Relaxed structures: F-43m ScPdSb(100) on P4/nmm NdOBr(001)

4 cells of ScPdSb(100) on 5 of NdOBr(001), with [01-1] along [120]; the film is strained by +1.1% and +1.1% in the plane and −1.1% along its normal. The learned potential PET-MAD placed the film on the substrate, for up to three pairs of terminations. DFT then relaxed up to 6 Å on each side of the interface, with the rest of the substrate held and the rest of the film rigid, and the same atoms of each slab alone.

The interface (30 Br, 30 Nd, 30 O, 28 Pd, 28 Sb and 28 Sc atoms), relaxed in r2SCAN+rVV10:
174
Lattice="4.0469 8.0938 0 -8.0938 4.0469 0 0 0 57.6" pbc="T T F"
Br -6.072 4.049 6.765
Br -2.025 4.049 6.765
Br 2.022 4.049 6.765
Br -2.025 8.096 6.765
Br 2.022 8.096 6.765
Nd -4.046 2.024 8.393
Nd 0.001 2.024 8.393
Nd -4.046 6.071 8.393
Nd 0.001 6.071 8.393
Nd -4.046 10.118 8.393
O -2.019 2.025 9.629
O -8.09 4.048 9.631
O -4.043 4.048 9.631
O 0.004 4.049 9.631
O -6.066 6.071 9.629
O -2.019 6.071 9.629
O 2.028 6.071 9.629
O -4.043 8.095 9.631
O 0.004 8.095 9.631
O -2.019 10.118 9.629
Nd -6.069 4.049 10.871
Nd -2.022 4.049 10.871
Nd 2.025 4.049 10.871
Nd -2.022 8.096 10.871
Nd 2.025 8.096 10.871
Br -4.047 2.023 12.405
Br 0 2.023 12.405
Br -4.047 6.07 12.405
Br 0 6.07 12.405
Br -4.047 10.117 12.405
Br -6.07 4.047 14.517
Br -2.023 4.047 14.517
Br 2.023 4.047 14.517
Br -2.023 8.094 14.517
Br 2.023 8.094 14.517
Nd -4.047 2.023 16.031
Nd 0 2.023 16.031
Nd -4.047 6.07 16.031
Nd 0 6.07 16.031
Nd -4.047 10.117 16.031
O 0 0 17.211
O -2.023 2.023 17.211
O -4.047 4.047 17.211
O 0 4.047 17.211
O -6.07 6.07 17.211
O -2.023 6.07 17.211
O 2.023 6.07 17.211
O -4.047 8.094 17.211
O 0 8.094 17.211
O -2.023 10.117 17.211
Nd -6.07 4.047 18.391
Nd -2.023 4.047 18.391
Nd 2.023 4.047 18.391
Nd -2.023 8.094 18.391
Nd 2.023 8.094 18.391
Br -4.047 2.023 19.906
Br 0 2.023 19.906
Br -4.047 6.07 19.906
Br 0 6.07 19.906
Br -4.047 10.117 19.906
Br -6.07 4.047 22.017
Br -2.023 4.047 22.017
Br 2.023 4.047 22.017
Br -2.023 8.094 22.017
Br 2.023 8.094 22.017
Nd -4.055 2.036 23.546
Nd 0 2.021 23.53
Nd -4.046 6.057 23.533
Nd -0.002 6.075 23.52
Nd -4.037 10.126 23.53
O -2.03 2.031 24.73
O 0.001 4.043 24.692
O -8.088 4.052 24.706
O -6.059 6.063 24.709
O -2.026 6.067 24.691
O 2.025 6.076 24.694
O -4.045 8.099 24.707
O -0.006 8.104 24.713
O -4.047 4.04 24.755
O -2.026 10.126 24.75
Nd 2.021 4.041 25.855
Nd -6.076 4.058 25.934
Nd -2.01 4.056 25.904
Nd -2.031 8.085 25.883
Nd 2.029 8.1 25.871
Br -0.043 6.051 27.348
Br 0.088 2.011 27.441
Br -3.951 6.107 27.483
Br -4.167 10.213 27.471
Br -0.032 10.027 27.621
Pd -2.37 10.744 29.63
Pd -0.375 4.699 29.729
Sb -1.417 2.57 30.9
Sb -5.383 4.768 30.871
Sb 0.778 6.799 30.944
Sb -3.392 8.607 30.914
Sc -2.449 5.714 31.015
Sc 3.692 7.728 31.028
Sc -0.273 9.708 30.965
Sc 1.724 3.652 31.068
Pd -3.396 3.667 32.536
Pd 0.666 1.645 32.55
Pd 2.736 5.677 32.578
Pd -1.327 7.708 32.553
Sc -1.357 2.66 34.071
Sb 1.694 3.66 34.108
Sc -5.4 4.67 34.07
Sb -2.354 5.681 34.09
Sc 0.691 6.698 34.08
Sb 3.722 7.713 34.104
Sc -3.345 8.715 34.079
Sb -0.33 9.734 34.087
Pd -0.329 4.674 35.645
Pd -4.375 6.697 35.645
Pd 1.695 8.721 35.645
Pd -2.352 10.744 35.645
Sb -1.34 2.65 37.211
Sc 1.695 3.662 37.211
Sb -5.387 4.674 37.211
Sc -2.352 5.686 37.211
Sb 0.683 6.697 37.211
Sc 3.718 7.709 37.211
Sb -3.364 8.721 37.211
Sc -0.329 9.732 37.211
Pd 0.683 1.639 38.776
Pd -3.364 3.662 38.776
Pd 2.707 5.686 38.776
Pd -1.34 7.709 38.776
Sc -1.34 2.65 40.342
Sb 1.695 3.662 40.342
Sc -5.387 4.674 40.342
Sb -2.352 5.686 40.342
Sc 0.683 6.697 40.342
Sb 3.718 7.709 40.342
Sc -3.364 8.721 40.342
Sb -0.329 9.732 40.342
Pd -0.329 4.674 41.907
Pd -4.375 6.697 41.907
Pd 1.695 8.721 41.907
Pd -2.352 10.744 41.907
Sb -1.34 2.65 43.472
Sc 1.695 3.662 43.472
Sb -5.387 4.674 43.472
Sc -2.352 5.686 43.472
Sb 0.683 6.697 43.472
Sc 3.718 7.709 43.472
Sb -3.364 8.721 43.472
Sc -0.329 9.732 43.472
Pd 0.683 1.639 45.038
Pd -3.364 3.662 45.038
Pd 2.707 5.686 45.038
Pd -1.34 7.709 45.038
Sc -1.334 2.652 46.605
Sb 1.699 3.664 46.571
Sc -5.388 4.678 46.605
Sb -2.349 5.685 46.569
Sc 0.682 6.702 46.605
Sb 3.721 7.709 46.569
Sc -3.358 8.722 46.605
Sb -0.325 9.735 46.571
Pd -0.325 4.678 48.119
Pd -4.373 6.7 48.118
Pd 1.697 8.724 48.118
Pd -2.349 10.748 48.119
Sc 1.664 3.586 49.624
Sc -2.305 5.772 49.618
Sc 3.766 7.796 49.618
Sc -0.359 9.657 49.624
Sb -1.202 2.59 49.789
Sb -5.505 4.741 49.791
Sb 0.565 6.764 49.791
Sb -3.226 8.66 49.789
Pd -3.355 3.67 50.818
Pd 2.715 5.694 50.818

The strained slab of F-43m ScPdSb(100) alone (28 Pd, 28 Sb and 28 Sc atoms), relaxed in r2SCAN+rVV10:
84
Lattice="4.0469 8.0938 0 -8.0938 4.0469 0 0 0 34.56" pbc="T T F"
Pd -0.329 4.688 6.747
Pd -2.352 10.758 6.746
Sb -1.404 2.539 7.815
Sb -5.326 4.812 7.815
Sb 0.744 6.836 7.815
Sb -3.428 8.61 7.815
Sc 1.746 3.648 7.983
Sc -2.407 5.725 7.984
Sc 3.664 7.748 7.983
Sc -0.278 9.719 7.983
Pd 0.681 1.651 9.502
Pd -3.366 3.675 9.503
Pd 2.704 5.698 9.503
Pd -1.342 7.722 9.502
Sc -1.341 2.664 11.005
Sb 1.691 3.676 11.041
Sc -5.389 4.687 11.005
Sb -2.351 5.698 11.041
Sc 0.681 6.711 11.005
Sb 3.72 7.721 11.041
Sc -3.365 8.735 11.005
Sb -0.332 9.747 11.041
Pd -0.329 4.688 12.582
Pd -4.376 6.712 12.582
Pd 1.694 8.735 12.582
Pd -2.353 10.758 12.582
Sb -1.341 2.665 14.148
Sc 1.694 3.676 14.148
Sb -5.388 4.688 14.148
Sc -2.353 5.7 14.148
Sb 0.683 6.712 14.148
Sc 3.718 7.723 14.148
Sb -3.364 8.735 14.148
Sc -0.329 9.747 14.148
Pd 0.683 1.653 15.713
Pd -3.364 3.676 15.713
Pd 2.706 5.7 15.713
Pd -1.341 7.723 15.713
Sc -1.341 2.665 17.279
Sb 1.694 3.676 17.279
Sc -5.388 4.688 17.279
Sb -2.353 5.7 17.279
Sc 0.683 6.712 17.279
Sb 3.718 7.723 17.279
Sc -3.364 8.735 17.279
Sb -0.329 9.747 17.279
Pd -0.329 4.688 18.844
Pd -4.376 6.712 18.844
Pd 1.694 8.735 18.844
Pd -2.353 10.758 18.844
Sb -1.341 2.665 20.409
Sc 1.694 3.676 20.409
Sb -5.388 4.688 20.409
Sc -2.353 5.7 20.409
Sb 0.683 6.712 20.409
Sc 3.718 7.723 20.409
Sb -3.364 8.735 20.409
Sc -0.329 9.747 20.409
Pd 0.683 1.653 21.975
Pd -3.364 3.676 21.975
Pd 2.706 5.7 21.975
Pd -1.341 7.723 21.975
Sc -1.335 2.667 23.543
Sb 1.698 3.679 23.508
Sc -5.388 4.692 23.543
Sb -2.35 5.7 23.506
Sc 0.682 6.716 23.543
Sb 3.72 7.723 23.506
Sc -3.358 8.737 23.543
Sb -0.325 9.749 23.508
Pd -0.326 4.692 25.056
Pd -4.373 6.715 25.055
Pd 1.697 8.738 25.055
Pd -2.349 10.763 25.056
Sc 1.664 3.601 26.561
Sc -2.305 5.787 26.555
Sc 3.765 7.81 26.555
Sc -0.36 9.671 26.561
Sb -1.203 2.604 26.726
Sb -5.506 4.755 26.728
Sb 0.565 6.779 26.728
Sb -3.226 8.674 26.726
Pd -3.356 3.685 27.755
Pd 2.714 5.708 27.755
